Relaxed structures: Im-3m Li(110) on Pnma PdSi(011)

14 cells of Li(110) on 3 of PdSi(011), with [1-1-5] along [11-1]; the film is strained by +0.2% and −1.3% in the plane and +0.4% along its normal. The learned potential PET-MAD placed the film on the substrate, for up to three pairs of terminations. DFT then relaxed up to 6 Å on each side of the interface, with the rest of the substrate held and the rest of the film rigid, and the same atoms of each slab alone.

The interface (Li70Pd48Si48), relaxed in r2SCAN+rVV10:
166
Lattice="5.5992 7.0309 0 -11.1984 7.0309 0 0 0 35.84" pbc="T T F"
Si -4.652 4.138 7.103
Si 0.948 4.138 7.103
Si -9.339 7.651 7.096
Si -3.74 7.651 7.096
Si 1.86 7.651 7.096
Si -4.652 11.169 7.103
Pd -2.803 2.75 7.845
Pd -5.594 6.267 7.84
Pd 0.005 6.267 7.84
Pd -8.402 9.781 7.845
Pd -2.803 9.781 7.845
Pd -5.594 13.298 7.84
Pd 0.07 2.05 8.125
Pd -8.466 5.567 8.132
Pd -2.867 5.567 8.132
Pd 2.732 5.567 8.132
Pd -5.529 9.081 8.125
Pd 0.07 9.081 8.125
Si -6.596 4.146 8.728
Si -0.996 4.146 8.728
Si -7.401 7.663 8.724
Si -1.802 7.663 8.724
Si 3.797 7.663 8.724
Si -6.596 11.177 8.728
Si -4.612 5.612 9.911
Si 0.988 5.612 9.911
Si -9.386 9.127 9.912
Si -3.787 9.127 9.912
Si 1.813 9.127 9.912
Si -4.611 12.643 9.911
Pd -0.029 0.695 10.678
Pd -2.77 4.213 10.683
Pd 2.83 4.213 10.683
Pd -5.628 7.726 10.678
Pd -0.029 7.726 10.678
Pd -2.77 11.243 10.683
Pd -5.592 3.559 10.98
Pd 0.008 3.559 10.98
Pd -8.405 7.076 10.983
Pd -2.806 7.076 10.983
Pd 2.794 7.076 10.983
Pd -5.592 10.59 10.98
Si -1.829 2.152 11.758
Si -6.569 5.666 11.759
Si -0.97 5.666 11.759
Si -7.428 9.183 11.758
Si -1.829 9.183 11.758
Si -6.569 12.697 11.759
Si -3.823 3.705 12.831
Si 1.784 3.712 12.826
Si -10.182 7.213 12.825
Si -4.58 7.22 12.839
Si 0.987 7.218 12.841
Si -3.799 10.72 12.832
Pd -0.027 2.279 13.59
Pd -8.367 5.773 13.618
Pd -2.765 5.781 13.625
Pd 2.821 5.788 13.621
Pd -5.609 9.312 13.623
Pd -0.03 9.301 13.648
Pd -8.449 8.694 13.932
Pd 2.744 8.695 13.906
Pd -5.556 5.17 13.963
Pd 0.026 5.163 13.967
Pd -2.833 8.674 13.966
Pd -5.551 12.194 13.958
Si -6.623 7.274 14.633
Si 4.6 7.274 14.622
Si -1.788 3.741 14.704
Si -1.026 7.254 14.739
Si -7.374 10.776 14.686
Si -1.769 10.764 14.736
Si 0.944 1.702 15.846
Si -3.731 5.228 15.911
Si 1.764 5.178 15.863
Si 0.973 8.714 15.898
Si -4.559 8.761 15.888
Si -3.744 12.187 15.869
Pd 2.86 7.264 16.397
Pd -8.373 7.305 16.516
Pd -5.592 3.83 16.608
Pd -0.086 3.771 16.634
Pd -5.635 10.816 16.587
Pd -5.599 6.662 16.701
Pd -2.743 7.325 16.661
Pd -5.583 13.613 16.718
Pd -2.8 3.067 16.808
Pd -8.449 10.128 16.755
Pd 0.002 6.596 16.852
Pd -2.732 10.131 16.894
Si -6.635 8.736 17.539
Si -0.989 1.608 17.564
Si 3.739 5.245 17.58
Si -7.399 5.287 17.572
Si -0.784 8.78 17.749
Si -1.904 5.224 17.753
Li -9.751 8.5 18.639
Li 1.456 4.603 18.667
Li 1.91 7.706 18.68
Li -4.499 9.231 18.691
Li -4.176 12.186 18.651
Li -4.333 5.911 18.779
Li -4.343 3.273 18.93
Li -1.295 3.251 19.304
Li -7.069 7.058 19.319
Li -2.472 7.817 19.275
Li -7.059 10.484 19.282
Li 4.618 6.795 19.354
Li -1.585 10.687 19.36
Li -0.421 6.381 19.477
Li -2.68 4.769 21.208
Li 2.714 5.529 21.348
Li -0.159 9.118 21.274
Li -5.542 8.413 21.454
Li -5.609 5.24 21.629
Li -8.542 6.24 21.606
Li 2.758 8.631 21.606
Li -8.395 9.328 21.645
Li 0.061 0.647 21.726
Li 0.152 3.564 21.709
Li -3.016 10.31 21.703
Li -5.658 11.579 21.671
Li -2.855 7.441 21.912
Li 0.05 6.403 22.025
Li -1.419 2.423 24.078
Li -4.219 3.428 24.078
Li -7.018 4.432 24.078
Li 1.38 4.432 24.078
Li -1.419 5.436 24.078
Li -4.219 6.441 24.078
Li 4.18 6.441 24.078
Li -7.018 7.445 24.078
Li 1.38 7.445 24.078
Li -9.818 8.45 24.078
Li -1.419 8.45 24.078
Li -4.219 9.454 24.078
Li -7.018 10.459 24.078
Li -4.219 12.467 24.078
Li -0.012 0.408 26.501
Li -0.012 3.422 26.501
Li -2.812 4.426 26.501
Li -5.612 5.431 26.501
Li 2.787 5.431 26.501
Li -8.411 6.435 26.501
Li -0.012 6.435 26.501
Li -2.812 7.439 26.501
Li -5.612 8.444 26.501
Li 2.787 8.444 26.501
Li -8.411 9.448 26.501
Li -0.012 9.448 26.501
Li -2.812 10.453 26.501
Li -5.612 11.457 26.501
Li -1.418 2.423 28.871
Li -4.218 3.427 28.871
Li -7.017 4.432 28.871
Li 1.381 4.432 28.871
Li -1.418 5.436 28.871
Li -4.218 6.441 28.871
Li 4.181 6.441 28.871
Li -7.017 7.445 28.871
Li 1.381 7.445 28.871
Li -9.817 8.449 28.871
Li -1.418 8.449 28.871
Li -4.218 9.454 28.871
Li -7.017 10.458 28.871
Li -4.218 12.467 28.871

The strained slab of Im-3m Li(110) alone (Li70), relaxed in r2SCAN+rVV10:
70
Lattice="5.5992 7.0309 0 -11.1984 7.0309 0 0 0 23.04" pbc="T T F"
Li -1.429 2.438 6.731
Li -4.229 3.443 6.731
Li -7.028 4.447 6.731
Li 1.37 4.447 6.731
Li -1.429 5.452 6.731
Li -4.229 6.456 6.731
Li 4.17 6.456 6.731
Li -7.028 7.46 6.731
Li 1.37 7.46 6.731
Li -9.828 8.465 6.731
Li -1.429 8.465 6.731
Li -4.229 9.469 6.731
Li -7.028 10.474 6.731
Li -4.229 12.482 6.731
Li -0.025 0.426 9.099
Li -0.025 3.439 9.099
Li -2.824 4.444 9.099
Li -5.624 5.448 9.099
Li 2.775 5.448 9.099
Li -8.424 6.452 9.099
Li -0.025 6.452 9.099
Li -2.824 7.457 9.099
Li -5.624 8.461 9.099
Li 2.775 8.461 9.099
Li -8.423 9.466 9.099
Li -0.025 9.466 9.099
Li -2.824 10.47 9.099
Li -5.624 11.474 9.099
Li -1.429 2.437 11.517
Li -4.229 3.442 11.517
Li -7.029 4.446 11.517
Li 1.37 4.446 11.517
Li -1.429 5.45 11.517
Li -4.229 6.455 11.517
Li 4.17 6.455 11.517
Li -7.029 7.459 11.517
Li 1.37 7.459 11.517
Li -9.828 8.464 11.517
Li -1.429 8.464 11.517
Li -4.229 9.468 11.517
Li -7.029 10.473 11.517
Li -4.229 12.481 11.517
Li -0.022 0.422 13.94
Li -0.023 3.436 13.94
Li -2.822 4.44 13.94
Li -5.622 5.445 13.94
Li 2.777 5.445 13.94
Li -8.421 6.449 13.94
Li -0.022 6.449 13.94
Li -2.822 7.453 13.94
Li -5.622 8.458 13.94
Li 2.777 8.458 13.94
Li -8.421 9.462 13.94
Li -0.022 9.462 13.94
Li -2.822 10.467 13.94
Li -5.622 11.471 13.94
Li -1.428 2.437 16.309
Li -4.228 3.441 16.309
Li -7.028 4.446 16.309
Li 1.371 4.446 16.309
Li -1.428 5.45 16.309
Li -4.228 6.455 16.309
Li 4.171 6.455 16.309
Li -7.027 7.459 16.309
Li 1.371 7.459 16.309
Li -9.827 8.463 16.309
Li -1.428 8.463 16.309
Li -4.228 9.468 16.309
Li -7.027 10.472 16.309
Li -4.228 12.481 16.309
